Relaxed surfaces of Cd2Ta2O7 (Fd-3m)

Miller indices refer to the conventional cell with roughly a = 10.4 Å. A slab's termination, or an adsorbate's site, needn't be the most stable one. Unless it was free, the lattice is the bulk crystal's, which may come from another functional.

A (211) slab (20 Cd, 70 O and 20 Ta atoms), relaxed in r2SCAN+rVV10:
110
Lattice="7.3256 0 0 0 17.9441 0 0 0 25.4736" pbc="T T F"
O 5.332 8.405 7.178
O 2.573 1.181 7.281
Ta 3.514 2.681 7.472
O 7.29 0.421 7.616
O 3.489 14.257 7.652
Cd 3.415 12.173 7.844
O 5.08 2.127 8.024
O 1.032 15.844 8.039
Ta 1.407 17.706 8.486
O 2.055 10.876 8.709
O 5.347 11.03 8.702
O 1.854 6.672 8.763
Cd 1.939 8.779 8.783
Ta 5.487 9.135 8.761
Cd 5.515 17.886 8.846
O 2.94 3.556 8.949
O 3.371 16.97 8.905
O 5.649 15.488 9.048
Ta 3.687 15.087 9.277
O 0.142 3.51 9.517
Ta 0.144 15.116 9.632
Cd 0.108 5.864 9.74
O 7.015 8.449 9.679
O 7.032 13.169 9.698
Cd 3.584 6.031 9.815
O 4.099 8.448 9.813
O 1.906 1.193 9.862
O 4.157 13.154 9.909
O 0.446 17.101 10.039
O 1.997 14.595 10.192
Ta 1.585 2.934 10.502
Ta 5.615 12.126 10.466
Cd 5.501 3.001 10.626
O 5.446 5.259 10.607
Cd 1.889 11.988 10.586
O 5.409 0.832 10.861
O 1.91 4.822 11.148
O 6.944 10.763 11.119
O 1.915 9.299 11.182
O 4.254 10.81 11.337
O 4.197 15.506 11.383
O 7.013 15.257 11.505
Ta 0.065 8.953 11.657
Cd 3.624 17.893 11.713
O 3.27 2.605 11.797
O 0.457 7.039 11.884
Ta 3.723 9.067 11.873
O 0.477 2.413 12.008
O 3.327 7.083 11.953
Cd 7.239 17.94 11.976
O 5.635 13.022 12.18
O 5.578 8.515 12.276
O 1.88 12.666 12.643
Ta 1.928 5.981 12.737
Cd 5.507 5.981 12.737
Cd 1.848 14.953 12.737
Ta 5.45 14.953 12.737
O 1.88 17.241 12.831
O 5.578 3.447 13.197
O 5.635 16.884 13.294
O 3.327 4.88 13.521
O 0.477 9.55 13.465
Cd 7.239 11.967 13.498
Ta 3.723 2.896 13.6
O 0.457 4.923 13.59
O 3.27 9.358 13.677
Ta 0.065 3.01 13.817
Cd 3.624 12.014 13.76
O 7.013 14.65 13.968
O 4.254 1.153 14.137
O 4.197 14.401 14.09
O 1.915 2.664 14.291
O 1.91 7.14 14.325
O 6.944 1.2 14.355
O 5.409 11.131 14.613
Cd 5.501 8.962 14.848
O 5.446 6.704 14.867
Cd 1.889 17.919 14.887
Ta 1.585 9.028 14.972
Ta 5.615 17.781 15.007
O 1.997 15.311 15.282
O 0.446 12.805 15.435
O 1.906 10.77 15.611
O 4.157 16.753 15.565
O 4.099 3.515 15.66
Cd 3.584 5.931 15.659
Cd 0.108 6.099 15.734
O 7.015 3.513 15.794
Ta 0.144 14.791 15.842
O 7.032 16.738 15.776
O 0.142 8.452 15.956
Ta 3.687 14.82 16.196
O 5.649 14.419 16.425
O 2.94 8.406 16.524
Cd 5.515 12.02 16.627
O 3.371 12.936 16.569
Ta 5.487 2.828 16.713
Cd 1.939 3.184 16.69
O 1.854 5.291 16.711
O 5.347 0.933 16.772
O 2.055 1.086 16.764
Ta 1.407 12.201 16.988
O 5.08 9.836 17.449
O 1.032 14.063 17.434
Cd 3.415 17.733 17.629
O 3.489 15.649 17.822
O 7.29 11.541 17.858
Ta 3.514 9.282 18.002
O 2.573 10.782 18.193
O 5.332 3.558 18.295

A (331) slab (20 Cd, 70 O and 20 Ta atoms), relaxed in r2SCAN+rVV10 with the first 44 atoms held:
110
Lattice="7.3256 0 0 3.6628 15.9659 0 0 0 26.6497" pbc="T T F"
O 1.831 1.532 11.149
Ta 3.663 0.84 11.312
Ta 7.326 0.84 11.312
Cd 5.494 8.823 11.312
Ta 9.157 8.823 11.312
O 5.494 0.149 11.475
O 3.25 7.658 12.012
O 7.739 7.658 12.012
O 5.494 13.594 12.069
O 9.157 13.025 12.204
O 4.076 2.426 12.395
O 6.912 2.426 12.395
Cd 1.831 3.781 12.501
Ta 5.494 3.781 12.501
Cd 3.663 11.764 12.501
Cd 7.326 11.764 12.501
O 4.076 5.137 12.606
O 6.912 5.137 12.606
O 5.494 10.504 12.798
O 9.157 9.935 12.932
O 4.076 15.871 12.99
O 6.912 15.871 12.99
O 5.494 7.414 13.526
Ta 3.663 6.722 13.689
Ta 7.326 6.722 13.689
Ta 5.494 14.705 13.689
Cd 9.157 14.705 13.689
O 1.831 6.031 13.852
O 5.494 3.51 14.446
O 4.076 13.54 14.388
O 6.912 13.54 14.388
O 1.831 2.941 14.58
O 3.25 8.308 14.772
O 7.739 8.308 14.772
Cd 3.663 1.681 14.877
Cd 7.326 1.681 14.877
Cd 5.494 9.664 14.877
Ta 9.157 9.664 14.877
O 3.25 11.019 14.982
O 7.739 11.019 14.982
O 5.494 0.42 15.174
O 5.494 15.817 15.309
O 4.076 5.787 15.366
O 6.912 5.787 15.366
O 3.356 6.935 7.409
O 7.634 6.935 7.408
Cd 5.495 7.001 7.667
O 3.109 9.537 7.741
O 7.879 9.537 7.741
O 1.831 1.145 7.754
Ta 1.832 7.944 7.801
Cd 3.756 15.937 8.018
Cd 7.233 15.937 8.018
O 5.495 14.129 8.169
O 9.157 15.068 8.24
O 4.008 4.07 8.306
O 6.981 4.07 8.307
O 5.494 10.807 8.489
O 9.157 11.734 8.672
Cd 1.831 2.995 8.842
Ta 3.595 10.91 8.926
Ta 7.394 10.91 8.926
Ta 5.494 3.188 9.012
O 4.183 1.755 9.663
O 6.805 1.755 9.663
O 1.831 7.705 9.676
O 5.494 7.076 9.928
Cd 3.647 5.771 10.011
Cd 7.341 5.771 10.012
O 4.01 12.476 10.043
O 6.978 12.475 10.044
Ta 5.494 13.826 9.968
Cd 9.157 13.966 10.128
O 4.104 15.187 10.322
O 6.885 15.187 10.322
O 1.831 4.651 10.467
O 3.328 9.903 10.513
O 7.661 9.903 10.513
O 5.494 4.192 10.594
Cd 1.831 4.706 15.938
O 9.157 13.368 15.878
Ta 3.659 12.563 16.11
Ta 7.329 12.563 16.11
Ta 5.494 4.765 16.181
O 5.494 11.965 16.309
O 5.494 8.658 16.834
O 9.157 9.308 16.823
O 4.009 3.503 17.025
O 6.98 3.503 17.025
Cd 9.157 15.302 16.96
O 3.656 0.888 17.128
O 7.332 0.888 17.127
O 1.831 6.385 17.245
Cd 3.674 7.444 17.186
Cd 7.314 7.444 17.186
O 4.095 14.275 17.238
O 6.893 14.275 17.238
Ta 5.494 15.522 17.206
O 5.494 5.836 17.659
O 3.093 11.738 17.707
O 7.895 11.738 17.707
Ta 3.58 2.278 18.315
Ta 7.409 2.277 18.315
Ta 9.157 10.305 18.393
Cd 5.494 9.92 18.627
O 1.832 3.165 18.68
O 1.831 0.759 18.771
O 5.494 2.184 18.999
O 3.392 9.588 19.177
O 7.597 9.588 19.177

A (331) slab (32 Cd, 112 O and 32 Ta atoms), relaxed in r2SCAN+rVV10 with the first 66 atoms held:
176
Lattice="7.3256 0 0 3.6628 15.9659 0 0 0 33.7799" pbc="T T F"
O 5.494 7.414 13.526
Ta 3.663 6.722 13.689
Ta 7.326 6.722 13.689
Ta 5.494 14.705 13.689
Cd 9.157 14.705 13.689
O 1.831 6.031 13.852
O 5.494 3.51 14.446
O 4.076 13.54 14.388
O 6.912 13.54 14.388
O 1.831 2.941 14.58
O 3.25 8.308 14.772
O 7.739 8.308 14.772
Cd 3.663 1.681 14.877
Cd 7.326 1.681 14.877
Cd 5.494 9.664 14.877
Ta 9.157 9.664 14.877
O 3.25 11.019 14.982
O 7.739 11.019 14.982
O 5.494 0.42 15.174
O 5.494 15.817 15.309
O 4.076 5.787 15.366
O 6.912 5.787 15.366
O 9.157 13.296 15.903
Cd 1.831 4.622 16.066
Ta 5.494 4.622 16.066
Ta 3.663 12.605 16.066
Ta 7.326 12.605 16.066
O 5.494 11.913 16.229
O 4.076 3.456 16.765
O 6.912 3.456 16.765
O 9.157 9.392 16.823
O 5.494 8.823 16.957
O 4.076 14.19 17.149
O 6.912 14.19 17.149
Cd 3.663 7.563 17.254
Cd 7.326 7.563 17.254
Ta 5.494 15.546 17.254
Cd 9.157 15.546 17.254
O 0.413 0.935 17.359
O 3.25 0.935 17.359
O 1.831 6.302 17.551
O 5.494 5.733 17.685
O 3.25 11.67 17.743
O 7.739 11.67 17.743
O 1.831 3.213 18.279
Ta 3.663 2.521 18.442
Ta 7.326 2.521 18.442
Cd 5.494 10.504 18.442
Ta 9.157 10.504 18.442
O 5.494 1.829 18.605
O 3.25 9.338 19.142
O 7.739 9.338 19.142
O 5.494 15.274 19.2
O 9.157 14.705 19.334
O 4.076 4.107 19.526
O 6.912 4.107 19.526
Cd 1.831 5.462 19.631
Ta 5.494 5.462 19.631
Cd 3.663 13.445 19.631
Cd 7.326 13.445 19.631
O 4.076 6.817 19.736
O 6.912 6.817 19.736
O 5.494 12.184 19.928
O 0.413 1.586 20.12
O 3.25 1.586 20.12
O 9.157 11.616 20.062
O 3.361 6.91 7.392
O 7.629 6.91 7.39
Cd 5.495 7 7.671
O 3.109 9.515 7.712
O 7.88 9.515 7.712
O 1.831 1.14 7.774
Ta 1.832 7.908 7.797
Cd 3.754 15.927 8.013
Cd 7.234 15.927 8.013
O 5.494 14.156 8.168
O 4.002 4.021 8.295
O 6.987 4.022 8.296
O 9.157 15.065 8.27
O 5.494 10.807 8.484
O 9.157 11.709 8.68
Cd 1.831 3.039 8.783
Ta 3.591 10.86 8.913
Ta 7.397 10.86 8.913
Ta 5.494 3.199 9.033
O 4.203 1.721 9.669
O 6.785 1.721 9.669
O 1.831 7.658 9.66
O 5.494 7.029 9.932
Ta 5.494 13.785 9.946
O 4.003 12.49 10.017
O 6.985 12.49 10.017
Cd 3.641 5.775 10.067
Cd 7.348 5.775 10.068
Cd 9.157 13.889 10.113
O 4.112 15.175 10.354
O 6.876 15.175 10.354
O 1.832 4.63 10.452
O 3.339 9.873 10.477
O 7.65 9.874 10.477
O 5.494 4.193 10.612
O 1.831 1.541 11.204
Ta 3.669 0.823 11.277
Ta 7.32 0.823 11.277
Ta 9.157 8.792 11.343
Cd 5.494 8.7 11.403
O 5.494 0.162 11.632
O 3.232 7.683 12.004
O 7.756 7.683 12.005
O 5.494 13.533 12.111
O 9.157 13.016 12.213
O 4.055 2.472 12.407
O 6.933 2.472 12.407
Cd 3.754 11.919 12.449
Cd 7.235 11.919 12.448
Cd 1.832 3.67 12.456
Ta 5.494 3.737 12.538
O 4.101 5.172 12.646
O 6.888 5.172 12.646
O 5.494 10.466 12.778
O 9.157 9.921 12.886
O 4.08 15.902 13.054
O 6.908 15.902 13.054
Cd 5.494 0.419 20.672
O 5.494 9.093 20.677
Ta 1.831 0.351 20.838
Ta 3.663 8.404 20.792
Ta 7.326 8.404 20.792
O 1.831 7.733 20.97
O 5.495 5.201 21.634
O 1.831 4.678 21.721
O 4.1 15.275 21.662
O 6.888 15.275 21.663
Cd 3.674 3.398 21.776
Cd 7.314 3.398 21.776
O 5.494 2.179 21.913
O 3.244 10.019 21.858
O 7.745 10.019 21.858
Cd 5.494 11.322 21.961
Ta 9.157 11.359 21.97
O 3.237 12.747 22.197
O 7.751 12.747 22.198
O 1.831 1.684 22.478
O 4.074 7.407 22.456
O 6.916 7.407 22.456
Cd 1.832 6.402 23.099
O 9.157 15.065 23.132
Ta 5.495 6.455 23.329
Ta 3.647 14.237 23.395
Ta 7.341 14.237 23.395
O 5.494 13.659 23.554
Cd 5.494 1.177 23.813
O 5.494 10.358 23.913
O 9.157 10.987 23.938
O 3.723 2.594 24.205
O 7.264 2.595 24.203
O 4.013 5.229 24.167
O 6.977 5.23 24.168
Ta 1.831 1.269 24.315
Cd 3.68 9.134 24.303
Cd 7.309 9.134 24.303
O 0.446 0.011 24.395
O 3.215 0.01 24.396
O 9.157 8.093 24.365
O 5.494 7.595 24.768
O 3.097 13.381 24.96
O 7.891 13.381 24.96
Ta 3.59 3.968 25.412
Ta 7.4 3.967 25.412
Ta 9.157 11.89 25.549
Cd 5.494 11.549 25.739
O 1.829 2.49 25.841
O 1.832 4.863 25.764
O 5.495 3.89 26.115
O 3.395 11.138 26.287
O 7.593 11.138 26.287

A (211) slab (32 Cd, 112 O and 32 Ta atoms), relaxed in r2SCAN+rVV10 with the first 60 atoms held:
176
Lattice="7.3256 0 0 0 17.9441 0 0 0 31.8178" pbc="T T F"
O 5.494 3.401 13.214
O 5.494 16.859 13.214
O 0.413 4.896 13.556
O 3.25 4.896 13.556
O 0.413 9.382 13.556
O 3.25 9.382 13.556
Ta 0 2.991 13.794
Ta 3.663 2.991 13.794
Cd 0 11.963 13.794
Cd 3.663 11.963 13.794
O 4.076 1.085 14.033
O 6.912 1.085 14.033
O 4.076 14.543 14.033
O 6.912 14.543 14.033
O 1.831 2.58 14.374
O 1.831 7.066 14.374
Cd 1.831 0 14.852
Ta 5.494 0 14.852
O 5.494 6.729 14.852
Ta 1.831 8.972 14.852
Cd 5.494 8.972 14.852
O 5.494 11.215 14.852
O 1.831 10.878 15.329
O 1.831 15.364 15.329
O 4.076 3.401 15.67
O 6.912 3.401 15.67
O 4.076 16.859 15.67
O 6.912 16.859 15.67
Cd 0 5.981 15.909
Cd 3.663 5.981 15.909
Ta 0 14.953 15.909
Ta 3.663 14.953 15.909
O 0.413 8.562 16.148
O 3.25 8.562 16.148
O 0.413 13.048 16.148
O 3.25 13.048 16.148
O 5.494 1.085 16.489
O 5.494 14.543 16.489
O 1.831 0.748 16.966
Cd 1.831 2.991 16.966
Ta 5.494 2.991 16.966
O 1.831 5.234 16.966
Ta 1.831 11.963 16.966
Cd 5.494 11.963 16.966
O 5.494 4.896 17.443
O 5.494 9.382 17.443
O 0.413 10.878 17.785
O 3.25 10.878 17.785
O 0.413 15.364 17.785
O 3.25 15.364 17.785
Cd 0 0 18.024
Cd 3.663 0 18.024
Ta 0 8.972 18.024
Ta 3.663 8.972 18.024
O 4.076 2.58 18.262
O 6.912 2.58 18.262
O 4.076 7.066 18.262
O 6.912 7.066 18.262
O 1.831 8.562 18.604
O 1.831 13.048 18.604
O 5.413 8.442 7.134
O 2.508 1.182 7.308
Ta 3.462 2.682 7.438
O 7.279 0.369 7.633
O 3.484 14.197 7.648
O 5.077 2.09 7.73
Cd 3.421 12.116 7.882
O 1.037 15.81 8.038
Ta 1.407 17.69 8.504
Ta 5.502 9.13 8.739
O 2.027 10.852 8.748
O 5.376 11.015 8.731
O 1.845 6.651 8.751
Cd 1.872 8.758 8.761
Cd 5.461 17.908 8.79
O 3.367 16.935 8.853
O 3.088 3.476 9.028
O 5.648 15.451 9.027
Ta 3.676 15.052 9.261
O 0.215 3.519 9.509
Ta 0.137 15.097 9.597
Cd 0.101 5.822 9.732
O 6.992 8.444 9.695
O 7.03 13.146 9.746
Cd 3.563 5.98 9.811
O 4.072 8.422 9.756
O 1.915 1.14 9.9
O 4.158 13.123 9.907
O 0.434 17.052 10.045
O 1.982 14.546 10.187
Ta 1.64 2.909 10.539
Ta 5.606 12.123 10.529
O 5.433 5.258 10.635
Cd 1.822 11.992 10.629
Cd 5.494 3.023 10.693
O 5.363 0.855 10.795
O 1.914 4.835 11.136
O 1.862 9.289 11.173
O 6.928 10.759 11.199
O 4.219 10.789 11.293
O 4.203 15.42 11.309
O 7.015 15.212 11.519
Cd 3.557 0.077 11.726
Ta 0.024 8.948 11.707
Ta 3.701 9.024 11.722
Cd 7.209 0.014 11.932
O 3.191 2.642 11.903
O 0.414 7.027 11.878
O 0.429 2.447 11.955
O 3.278 7.071 11.957
O 5.524 8.501 12.248
O 5.563 12.969 12.26
Ta 1.859 5.959 12.724
O 1.839 12.639 12.741
Cd 1.812 14.939 12.7
Ta 5.454 14.966 12.667
Cd 5.479 5.993 12.757
O 1.855 17.198 12.804
O 5.518 12.709 19.013
Cd 1.816 5.969 19.061
Ta 5.522 6.004 19.094
Cd 5.475 14.967 19.118
O 5.502 17.268 19.077
Ta 1.791 14.941 19.151
O 1.861 3.461 19.57
O 1.9 16.938 19.558
O 4.077 4.935 19.94
O 6.941 4.892 19.861
O 6.854 9.32 19.915
O 4.092 9.515 19.863
Cd 3.547 11.949 19.885
Ta 0.038 2.939 20.096
Ta 3.687 3.015 20.111
Cd 7.219 11.885 20.092
O 3.352 14.694 20.299
O 0.556 1.174 20.525
O 0.541 14.487 20.508
O 3.265 1.203 20.619
O 5.525 2.673 20.644
O 5.577 7.128 20.682
O 1.7 11.107 21.023
Cd 1.831 8.94 21.125
O 1.77 6.704 21.183
Cd 5.485 17.915 21.188
Ta 5.302 9.054 21.278
Ta 1.944 17.784 21.289
O 5.644 15.361 21.631
O 4.096 12.854 21.773
O 5.578 10.823 21.918
O 0.496 16.784 21.91
Cd 7.226 5.983 22.007
O 0.409 3.541 22.062
O 3.329 3.519 22.123
Cd 3.764 6.141 22.086
O 3.367 16.761 22.072
Ta 3.8 14.81 22.221
O 3.878 8.443 22.309
Ta 0.013 14.854 22.557
O 6.751 8.487 22.79
O 1.985 14.456 22.791
Cd 1.799 11.999 23.028
O 7.03 12.972 22.965
O 1.713 0.947 23.087
O 5.69 1.11 23.07
Ta 1.839 2.832 23.079
Cd 5.535 3.205 23.057
O 5.508 5.312 23.067
Ta 5.07 12.216 23.314
O 4.7 14.096 23.78
Cd 7.084 17.791 23.935
O 1.414 9.872 24.088
O 3.616 11.594 24.185
O 7.146 15.71 24.17
Ta 7.125 9.281 24.38
O 6.17 10.781 24.51
O 1.75 3.52 24.684
